Relaxed structures: Cmcm BaPd(010) on Fm-3m La(110)

5 cells of BaPd(010) on 5 of La(110), with [10-1] along [1-1-2]; the film is strained by +1.2% and −4.8% in the plane and +2.6% along its normal. The learned potential PET-MAD placed the film on the substrate, for up to three pairs of terminations. DFT then relaxed up to 6 Å on each side of the interface, with the rest of the substrate held and the rest of the film rigid, and the same atoms of each slab alone.

The interface (20 Ba, 35 La and 20 Pd atoms), relaxed in r2SCAN+rVV10:
75
Lattice="3.7156 5.2547 0 -11.1469 10.5094 0 0 0 35.84" pbc="T T F"
La -3.722 5.223 6.691
La -0.006 5.223 6.691
La -7.438 10.478 6.691
La -3.722 10.478 6.691
La -7.438 15.733 6.691
La -1.872 2.608 8.316
La 1.844 2.608 8.316
La -5.588 7.863 8.316
La -1.872 7.863 8.316
La -5.588 13.117 8.316
La 0.002 0.001 10.176
La -3.714 5.256 10.176
La 0.002 5.256 10.176
La -7.429 10.511 10.176
La -3.714 10.511 10.176
La -1.858 2.627 12.039
La 1.858 2.627 12.039
La -5.573 7.882 12.039
La -1.858 7.882 12.039
La -5.573 13.137 12.039
La -7.47 10.533 13.724
La -3.522 5.218 13.756
La 0.01 5.262 13.819
La -3.898 10.485 14.111
La -10.993 10.589 14.066
La 1.827 3.018 15.533
La -5.261 7.358 15.635
La -1.773 7.922 15.607
La -1.755 2.673 15.678
La -6.166 12.793 16.323
La -7.401 9.339 16.52
La 0.399 5.488 17.514
La -3.76 5.09 17.612
La -3.922 10.006 17.67
La -10.197 11.288 17.722
Pd -9.062 8.89 18.983
Ba -1.391 3.055 20.011
Ba -1.957 7.623 19.977
Ba -6.361 7.097 20.068
Ba -6.882 11.066 20.065
Ba -8.332 14.395 20.095
Pd -3.878 5.02 20.564
Pd 0.458 5.733 20.573
Pd -10.003 11.66 20.593
Pd -4.335 9.522 20.679
Pd -1.024 1.011 22.443
Pd -1.674 5.341 22.372
Pd -2.216 9.776 22.45
Pd -6.544 8.814 22.636
Pd -7.711 12.562 22.689
Ba -9.471 9.949 23.153
Ba 0.845 3.681 23.334
Ba -4.096 7.049 23.315
Ba 0.215 7.989 23.291
Ba -4.802 11.301 23.403
Ba -0.856 1.164 25.991
Ba -1.599 5.368 25.991
Ba -6.801 8.521 25.991
Ba -2.343 9.572 25.991
Ba -7.544 12.724 25.991
Pd 1.002 3.798 26.843
Pd -4.2 6.951 26.843
Pd 0.259 8.002 26.843
Pd -9.402 10.104 26.843
Pd -4.943 11.155 26.843
Pd -1.224 3.268 28.401
Pd -6.426 6.42 28.401
Pd -1.967 7.471 28.401
Pd -7.169 10.624 28.401
Pd -7.912 14.828 28.401
Ba -3.822 4.845 29.381
Ba 0.637 5.896 29.381
Ba -4.565 9.049 29.381
Ba -9.767 12.201 29.381
Ba -5.309 13.252 29.381

The strained slab of Cmcm BaPd(010) alone (20 Ba and 20 Pd atoms), relaxed in r2SCAN+rVV10:
40
Lattice="3.7156 5.2547 0 -11.1469 10.5094 0 0 0 23.04" pbc="T T F"
Ba -1.193 3.235 6.811
Ba -6.394 6.391 6.809
Ba -1.932 7.442 6.814
Ba -7.138 10.588 6.816
Ba -7.884 14.795 6.808
Pd -3.801 4.816 7.791
Pd 0.656 5.861 7.795
Pd -4.545 9.023 7.795
Pd -9.746 12.17 7.794
Pd -5.277 13.224 7.794
Pd -7.511 12.697 9.345
Pd -0.829 1.136 9.351
Pd -1.573 5.342 9.356
Pd -6.768 8.492 9.363
Pd -2.315 9.546 9.353
Ba 1.037 3.765 10.199
Ba -4.164 6.915 10.196
Ba 0.296 7.968 10.197
Ba -9.37 10.072 10.197
Ba -4.908 11.12 10.199
Ba -0.821 1.131 12.843
Ba -1.564 5.335 12.843
Ba -6.766 8.488 12.843
Ba -2.307 9.539 12.843
Ba -7.509 12.692 12.843
Pd 1.038 3.765 13.694
Pd -4.164 6.918 13.694
Pd 0.294 7.969 13.694
Pd -9.366 10.071 13.694
Pd -4.907 11.122 13.694
Pd -1.189 3.235 15.252
Pd -6.391 6.388 15.252
Pd -1.932 7.439 15.252
Pd -7.134 10.592 15.252
Pd -7.877 14.796 15.252
Ba -3.787 4.812 16.232
Ba 0.672 5.863 16.232
Ba -4.53 9.016 16.232
Ba -9.732 12.169 16.232
Ba -5.273 13.22 16.232
